Relaxed structures: Bi on InGaAs2(110)

The contact is strained to fit the semiconductor's face, in one or more orientations, and the learned potential PET-MAD chose the terminations. DFT then relaxed each cell, with the semiconductor's middle held.

A periodic cell with two interfaces (As53Bi38Ga24In28), relaxed in r2SCAN:
143
Lattice="-8.3083 0 0 -4.1541 -11.8402 0 3.0475 -0.6191 42.955" pbc="T T T"
Ga -8.308 -11.84 1.038
Ga -4.154 -11.84 1.038
As -10.385 -10.477 1.038
As -6.231 -10.477 1.038
Ga -8.308 -5.92 1.038
Ga -4.154 -5.92 1.038
As -6.231 -4.557 1.038
As -2.077 -4.557 1.038
In -10.385 -8.88 3.116
In -6.231 -8.88 3.116
As -8.308 -7.283 3.116
As -4.154 -7.283 3.116
In -6.231 -2.96 3.116
In -2.077 -2.96 3.116
As -8.308 -1.363 3.116
As -4.154 -1.363 3.116
Ga -8.308 -11.84 5.193
Ga -4.154 -11.84 5.193
As -10.385 -10.478 5.193
As -6.231 -10.478 5.193
Ga -8.308 -5.92 5.193
Ga -4.154 -5.92 5.193
As -6.231 -4.557 5.193
As -2.077 -4.557 5.193
As -8.305 -7.326 7.228
As -4.158 -7.317 7.231
As -4.173 -1.379 7.231
In -10.391 -8.928 7.337
In -6.224 -8.917 7.304
In -6.255 -2.975 7.308
In -2.072 -2.939 7.252
As 0.001 -1.349 7.287
Ga -4.201 -5.898 9.231
Ga -8.303 -11.869 9.283
Ga -8.313 -5.941 9.252
As -2.092 -4.601 9.273
Ga -4.167 -11.848 9.383
As -6.237 -10.495 9.415
As -6.251 -4.547 9.43
As -10.388 -10.507 9.477
As -8.384 -7.427 11.211
As -4.184 -7.331 11.2
As -4.059 -1.439 11.283
In -2.026 -3.081 11.38
As 0.053 -1.513 11.397
In -6.248 -8.923 11.538
In -6.116 -3.041 11.633
In -10.472 -8.966 11.666
Bi -8.708 -11.432 13.266
Bi -7.949 -5.935 13.449
As -2.046 -4.606 13.546
Bi -4.193 -6.312 13.769
Bi 0.188 -0.787 14.096
Bi -6.268 -9.945 14.277
Bi -2.84 -8.994 14.584
Bi -6.251 -3.274 14.621
Bi -8.429 -8.04 15.611
Bi -1.604 -2.768 15.655
Bi -4.29 -1.28 15.786
Bi -9.487 -10.399 18.147
Bi -5.361 -8.005 18.053
Bi -1.198 -5.649 18.133
Bi -5.318 -3.333 18.325
Bi -1.15 -0.876 18.35
Bi -2.627 -8.003 19.622
Bi -6.753 -10.27 19.681
Bi -6.777 -5.77 19.694
Bi -2.555 -3.287 19.791
Bi -6.657 -0.901 19.781
Bi -3.912 -10.359 22.044
Bi -8.063 -8.023 22.036
Bi -3.951 -5.654 22.077
Bi 0.257 -3.294 22.107
Bi -3.957 -0.944 22.13
Bi -1.145 -0.89 23.533
Bi -9.481 -10.359 23.608
Bi -5.338 -8.024 23.577
Bi -1.18 -5.67 23.565
Bi -5.312 -3.319 23.69
Bi -7.289 -10.735 26.658
Bi -3.236 -10.727 26.681
Bi -7.337 -4.818 26.671
Bi -3.179 -4.785 26.684
Bi -5.244 -6.957 26.982
Bi -1.121 -6.97 26.952
Bi -1.106 -1.101 26.966
Bi -5.267 -1.004 26.954
In -7.327 -9.563 29.347
In -3.182 -9.571 29.365
In -7.328 -3.648 29.356
In -3.183 -3.639 29.369
As -5.258 -2.009 29.541
As -1.104 -7.954 29.552
As -5.253 -7.946 29.585
As -1.1 -2.045 29.597
As -7.329 -11.101 31.491
As -3.182 -11.102 31.506
As -7.33 -5.182 31.498
As -3.184 -5.185 31.5
Ga -5.258 -6.533 31.595
Ga -1.101 -6.532 31.565
Ga -5.257 -0.602 31.568
Ga -1.102 -0.619 31.59
In -7.337 -9.5 33.572
In -3.178 -9.496 33.58
As -5.258 -7.909 33.644
As -1.102 -7.902 33.627
In -3.179 -3.58 33.577
In 0.973 -3.577 33.575
As -5.256 -1.985 33.623
As -1.104 -1.985 33.646
As -7.337 -11.088 35.673
As -3.18 -11.089 35.675
Ga -5.259 -6.532 35.696
Ga -1.103 -6.533 35.691
As -7.335 -5.167 35.673
As -3.182 -5.169 35.675
Ga -5.258 -0.615 35.688
Ga -1.105 -0.61 35.698
In -7.338 -9.499 37.762
In -3.184 -9.499 37.762
As -5.261 -7.902 37.762
As -1.107 -7.902 37.762
In -3.184 -3.579 37.762
In 0.97 -3.579 37.762
As -5.261 -1.982 37.762
As -1.107 -1.982 37.762
As -7.338 -11.097 39.839
As -3.184 -11.097 39.839
Ga -5.261 -6.539 39.839
Ga -1.107 -6.539 39.839
As -3.184 -5.176 39.839
As 0.97 -5.176 39.839
Ga -5.261 -0.619 39.839
Ga -1.107 -0.619 39.839
In -7.338 -9.499 41.916
In -3.184 -9.499 41.916
As -5.261 -7.902 41.916
As -1.107 -7.902 41.916
In -3.184 -3.579 41.916
In 0.97 -3.579 41.916
As -5.261 -1.982 41.916
As -1.107 -1.982 41.916

A periodic cell with two interfaces (As52Bi36Ga24In28), relaxed in r2SCAN:
140
Lattice="-8.3083 0 0 -4.1541 -11.8402 0 -1.7159 -5.5279 41.314" pbc="T T T"
Ga -8.308 -11.84 1.038
Ga -4.154 -11.84 1.038
As -10.385 -10.478 1.038
As -6.231 -10.478 1.038
Ga -8.308 -5.92 1.038
Ga -4.154 -5.92 1.038
As -6.231 -4.557 1.038
As -2.077 -4.557 1.038
In -10.385 -8.88 3.116
In -6.231 -8.88 3.116
As -8.308 -7.283 3.116
As -4.154 -7.283 3.116
In -6.231 -2.96 3.116
In -2.077 -2.96 3.116
As -8.308 -1.363 3.116
As -4.154 -1.363 3.116
Ga -8.308 -11.84 5.193
Ga -4.154 -11.84 5.193
As -10.385 -10.478 5.193
As -6.231 -10.478 5.193
Ga -8.308 -5.92 5.193
Ga -4.154 -5.92 5.193
As -6.231 -4.557 5.193
As -2.077 -4.557 5.193
In -6.237 -8.834 7.242
As -8.317 -1.41 7.208
In -10.386 -8.876 7.285
As -8.32 -7.271 7.264
As -4.151 -7.261 7.267
In -6.232 -2.995 7.316
In -2.077 -3.016 7.33
As -4.146 -1.397 7.252
Ga -4.204 -11.814 9.186
Ga -8.281 -11.806 9.267
As -10.406 -10.511 9.328
As -6.236 -10.421 9.302
Ga -4.169 -5.91 9.349
Ga -8.299 -5.987 9.385
As -6.273 -4.559 9.449
As -2.06 -4.604 9.458
As -8.285 -13.284 11.24
As -12.558 -13.094 11.249
As -8.205 -7.495 11.392
As -4.127 -7.322 11.36
In -10.364 -8.999 11.476
In -6.312 -2.869 11.495
In -6.042 -9.135 11.618
In -2.037 -3.031 11.592
Bi -5.008 -11.445 13.349
Bi -3.954 -5.879 13.741
Bi -8.464 -12.543 13.897
Bi -8.87 -6.658 13.976
Bi -10.563 -10.287 14.111
Bi -9.202 -3.579 14.311
Bi -5.932 -3.408 14.355
Bi -6.1 -7.727 14.953
Bi -11.322 -12.829 16.868
Bi -7.013 -10.532 16.908
Bi -2.826 -8.218 16.891
Bi -2.89 -3.512 16.901
Bi -6.879 -5.96 17.288
Bi -8.547 -12.949 18.302
Bi -4.291 -10.481 18.446
Bi -8.45 -8.361 18.544
Bi -8.594 -3.191 18.542
Bi -4.136 -6.044 18.706
Bi -5.482 -13.108 20.727
Bi -5.396 -3.337 20.735
Bi -5.387 -7.965 20.838
Bi -9.516 -5.841 20.827
Bi -9.985 -10.551 20.851
Bi -11.153 -13.022 22.325
Bi -2.693 -3.534 22.316
Bi -7.294 -10.57 22.373
Bi -2.749 -8.099 22.435
Bi -6.818 -5.697 22.374
Bi -8.217 -12.824 24.252
Bi -7.243 -8.297 24.475
Bi -4.326 -9.597 24.954
Bi -8.251 -3.569 25.032
Bi -5.421 -12.515 25.4
Bi -1.963 -5.913 25.366
Bi -4.96 -4.899 25.85
Bi -9.681 -10.862 26.012
In -7.931 -8.542 27.473
In -8.141 -14.625 27.719
In -3.897 -8.479 27.685
In -12.085 -14.546 27.824
As -5.857 -6.723 27.818
As -10.067 -12.818 27.939
As -10.034 -6.973 27.894
As -5.974 -13.098 28.027
As -3.818 -10.098 29.788
As -7.924 -10.014 29.751
Ga -10.006 -11.417 29.931
Ga -5.909 -11.444 29.89
Ga -10.019 -5.536 29.934
As -7.897 -4.237 29.932
As -3.787 -4.182 29.945
Ga -5.816 -5.578 29.994
In -12.1 -14.384 31.937
In -7.943 -8.505 31.912
In -3.795 -8.53 31.909
In -7.94 -14.384 31.979
As -10.015 -12.782 31.995
As -5.871 -12.787 31.977
As -10.027 -6.924 31.98
As -5.86 -6.936 32.029
As -12.102 -15.993 34.027
As -7.943 -16.003 34.045
As -7.945 -10.078 34.025
As -3.787 -10.081 34.033
Ga -10.021 -5.535 34.042
Ga -10.021 -11.438 34.064
Ga -5.866 -11.437 34.054
Ga -5.869 -5.521 34.058
In -12.101 -14.408 36.121
In -7.947 -14.408 36.121
As -10.024 -12.811 36.121
As -5.87 -12.811 36.121
In -7.947 -8.488 36.121
In -3.793 -8.488 36.121
As -10.024 -6.891 36.121
As -5.87 -6.891 36.121
As -12.101 -16.005 38.198
As -7.947 -16.005 38.198
Ga -10.024 -11.448 38.198
Ga -5.87 -11.448 38.198
As -7.947 -10.085 38.198
As -3.793 -10.085 38.198
Ga -10.024 -5.528 38.198
Ga -5.87 -5.528 38.198
In -12.101 -14.408 40.276
In -7.947 -14.408 40.276
As -10.024 -12.811 40.276
As -5.87 -12.811 40.276
In -7.947 -8.488 40.276
In -3.793 -8.488 40.276
As -10.024 -6.891 40.276
As -5.87 -6.891 40.276

A periodic cell with two interfaces (As52Bi37Ga24In28), relaxed in r2SCAN:
141
Lattice="8.3083 0 0 0 11.8402 0 -1.3192 -0.6822 42.8062" pbc="T T T"
Ga 0 0 1.038
Ga 4.154 0 1.038
As 2.077 1.363 1.038
As 6.231 1.363 1.038
Ga 0 5.92 1.038
Ga 4.154 5.92 1.038
As 2.077 7.283 1.038
As 6.231 7.283 1.038
In 2.077 2.96 3.116
In 6.231 2.96 3.116
As 0 4.557 3.116
As 4.154 4.557 3.116
In 2.077 8.88 3.116
In 6.231 8.88 3.116
As 0 10.478 3.116
As 4.154 10.478 3.116
Ga 0 0 5.193
Ga 4.154 0 5.193
As 2.077 1.363 5.193
As 6.231 1.363 5.193
Ga 0 5.92 5.193
Ga 4.154 5.92 5.193
As 2.077 7.283 5.193
As 6.231 7.283 5.193
As 4.122 4.537 7.246
As 4.123 10.429 7.224
In 2.057 2.905 7.334
In 6.237 2.986 7.265
As 0.018 4.566 7.259
In 2.054 8.818 7.33
In 6.242 8.91 7.256
As 0.026 10.475 7.258
Ga 4.173 -0.075 9.28
As 6.221 1.302 9.277
Ga -0.044 5.941 9.324
Ga 4.155 5.947 9.267
As 6.207 7.316 9.32
Ga -0.018 -0.056 9.363
As 2.11 1.306 9.449
As 2.066 7.312 9.494
As -0.087 4.314 11.184
As 4.24 4.644 11.339
As -0.16 10.32 11.403
As 4.178 10.571 11.447
In 6.063 2.733 11.456
In 2.166 2.994 11.509
In 6.008 8.656 11.59
In 2.059 8.918 11.68
Bi 4.917 0.675 13.373
Bi 5.041 6.362 13.42
Bi 7.883 -0.053 13.754
Bi 0.105 5.168 13.825
Bi 2.261 7.399 14.188
Bi 1.503 2.4 14.306
Bi 5.866 1.896 16.748
Bi 3.409 3.706 16.784
Bi 6.142 7.581 16.778
Bi 3.027 9.718 16.753
Bi 0.613 11.503 16.946
Bi 0.262 5.793 17.138
Bi 4.726 11.525 18.634
Bi 1.79 1.974 18.78
Bi 4.543 5.899 18.777
Bi 7.171 9.708 18.765
Bi 7.446 3.499 18.873
Bi 2.029 7.635 18.912
Bi 5.686 1.611 21.305
Bi 3.288 3.526 21.384
Bi 6.241 7.6 21.445
Bi 0.554 6.05 21.494
Bi 0.647 11.469 21.482
Bi 3.142 9.707 21.562
Bi 7.522 3.462 23.028
Bi 4.551 5.729 23.305
Bi 1.713 1.792 23.411
Bi 7.3 9.752 23.426
Bi 4.793 -0.368 23.46
Bi 2.145 7.57 23.566
Bi 6.111 2.699 25.673
Bi 0.209 1.029 26.505
Bi 4.802 7.128 26.608
Bi 6.59 10.527 26.927
Bi 7.062 5.18 27.099
Bi 3.754 -0.131 27.348
Bi 2.133 5.78 27.27
In 4.642 2.122 29.113
In 1.11 8.017 29.086
In 0.587 2.271 29.158
As 2.66 3.933 29.314
In 5.017 8.153 29.343
As 6.744 3.771 29.438
As 7.22 9.581 29.423
As 3.031 9.894 29.357
As 0.813 0.706 31.297
As 4.972 0.699 31.344
As 0.726 6.613 31.336
Ga 2.743 5.192 31.447
Ga 6.925 5.243 31.432
As 4.831 6.556 31.398
Ga 2.904 11.183 31.443
Ga 7.072 11.153 31.377
In 0.754 2.26 33.418
In 4.946 2.273 33.442
In 0.742 8.199 33.43
In 4.902 8.207 33.438
As 2.839 3.836 33.495
As 7.007 3.882 33.49
As 2.823 9.798 33.48
As 6.985 9.806 33.46
As 0.75 0.684 35.522
As 4.911 0.682 35.53
Ga 2.839 5.239 35.542
As 0.765 6.61 35.523
As 4.916 6.609 35.526
Ga 2.829 11.165 35.547
Ga 6.986 11.158 35.543
Ga 6.996 5.249 35.553
In 0.758 2.278 37.613
In 4.912 2.278 37.613
As 2.835 3.875 37.613
As 6.989 3.875 37.613
In 0.758 8.198 37.613
In 4.912 8.198 37.613
As 2.835 9.795 37.613
As 6.989 9.795 37.613
As 0.758 0.681 39.691
As 4.912 0.681 39.691
Ga 2.835 5.238 39.691
Ga 6.989 5.238 39.691
As 0.758 6.601 39.691
As 4.912 6.601 39.691
Ga 2.835 11.158 39.691
Ga 6.989 11.158 39.691
In 0.758 2.278 41.768
In 4.912 2.278 41.768
As 2.835 3.875 41.768
As 6.989 3.875 41.768
In 0.758 8.198 41.768
In 4.912 8.198 41.768
As 2.835 9.795 41.768
As 6.989 9.795 41.768

A periodic cell with two interfaces (As52Bi37Ga24In28), relaxed in r2SCAN:
141
Lattice="8.3083 0 0 0 11.8402 0 -1.2321 -4.053 42.5428" pbc="T T T"
Ga 0 0 1.038
Ga 4.154 0 1.038
As 2.077 1.363 1.038
As 6.231 1.363 1.038
Ga 0 5.92 1.038
Ga 4.154 5.92 1.038
As 2.077 7.283 1.038
As 6.231 7.283 1.038
In 2.077 2.96 3.116
In 6.231 2.96 3.116
As 0 4.557 3.116
As 4.154 4.557 3.116
In 2.077 8.88 3.116
In 6.231 8.88 3.116
As 0 10.478 3.116
As 4.154 10.478 3.116
Ga 0 0 5.193
Ga 4.154 0 5.193
As 2.077 1.363 5.193
As 6.231 1.363 5.193
Ga 0 5.92 5.193
Ga 4.154 5.92 5.193
As 2.077 7.283 5.193
As 6.231 7.283 5.193
As 4.14 4.548 7.244
As 4.13 10.442 7.24
In 2.069 2.939 7.305
In 6.241 2.982 7.266
As 0.014 4.571 7.278
In 2.052 8.838 7.312
In 6.224 8.871 7.28
As -0.003 10.458 7.255
Ga 0.014 0.008 9.301
Ga 4.176 -0.011 9.274
As 6.243 1.349 9.307
Ga 4.096 5.914 9.299
As 2.085 1.348 9.397
Ga -0.035 5.893 9.384
As 6.193 7.246 9.356
As 2.052 7.298 9.458
As 4.052 4.443 11.254
In 6.241 8.941 11.335
As 0.075 10.436 11.349
As -0.178 4.403 11.389
As 4.227 10.605 11.407
In 6.029 2.714 11.547
In 1.961 2.864 11.571
In 2.178 8.868 11.616
Bi 5.109 0.568 13.444
Bi -0.174 -0.423 13.931
Bi 4.105 5.346 13.873
Bi -0.104 5.503 13.932
Bi 6.071 7.617 13.986
Bi 2.03 1.633 14.233
Bi 2.087 7.56 14.226
Bi 3.418 -0.523 16.914
Bi 0.801 3.348 16.865
Bi 5.89 1.25 17.032
Bi 0.33 9.219 17.048
Bi 3.175 5.223 17.233
Bi 6.195 7.44 17.22
Bi 1.813 1.194 18.889
Bi 7.389 5.064 18.934
Bi 7.561 -0.477 19.003
Bi 1.958 7.449 19.049
Bi 4.408 9.265 19.012
Bi 4.88 3.369 19.077
Bi 3.446 -0.533 21.573
Bi 0.488 3.621 21.611
Bi 3.123 5.188 21.703
Bi 6.133 7.381 21.66
Bi 0.273 9.204 21.717
Bi 5.845 1.346 21.804
Bi 1.655 1.271 23.339
Bi 2.012 7.395 23.58
Bi 4.496 9.164 23.576
Bi 7.565 -0.494 23.724
Bi 7.209 5.244 23.708
Bi 4.72 3.459 23.75
Bi 1.486 -1.657 26.149
Bi 0.646 3.391 26.278
Bi 2.828 1.187 26.574
Bi 3.343 7.671 26.724
Bi 6.214 2.281 27.079
Bi 6.306 8.462 27.099
In 0.842 4.892 28.783
In 0.792 -1.068 28.94
In 5.224 4.603 28.885
In 5.168 -1.307 29
As 7.026 6.544 29.027
As 7.022 0.576 29.146
As 3.075 6.268 29.099
As 3.022 0.3 29.218
As 0.819 -2.742 31.011
As 0.851 3.274 30.964
Ga 2.962 1.899 31.117
As 5.027 3.264 31.149
Ga 2.945 7.738 31.127
As 5 -2.723 31.19
Ga 7.084 1.898 31.209
Ga 7.045 7.741 31.19
In 0.87 -1.13 33.11
In 0.866 4.781 33.124
In 4.99 -1.051 33.205
As 2.904 0.532 33.194
As 7.11 0.49 33.227
In 4.989 4.859 33.215
As 2.9 6.427 33.223
As 7.104 6.39 33.239
As 0.85 -2.671 35.249
As 5.001 -2.684 35.268
Ga 2.915 1.87 35.282
Ga 7.089 1.869 35.284
As 0.848 3.239 35.255
As 5 3.225 35.271
Ga 2.916 7.799 35.285
Ga 7.089 7.795 35.28
In 0.845 -1.093 37.35
In 4.999 -1.093 37.35
As 2.922 0.504 37.35
As 7.076 0.504 37.35
In 0.845 4.827 37.35
In 4.999 4.827 37.35
As 2.922 6.425 37.35
As 7.076 6.425 37.35
As 0.845 -2.69 39.427
As 4.999 -2.69 39.427
Ga 2.922 1.867 39.427
Ga 7.076 1.867 39.427
As 0.845 3.23 39.427
As 4.999 3.23 39.427
Ga 2.922 7.787 39.427
Ga 7.076 7.787 39.427
In 0.845 -1.093 41.504
In 4.999 -1.093 41.504
As 2.922 0.504 41.504
As 7.076 0.504 41.504
In 0.845 4.827 41.504
In 4.999 4.827 41.504
As 2.922 6.425 41.504
As 7.076 6.425 41.504
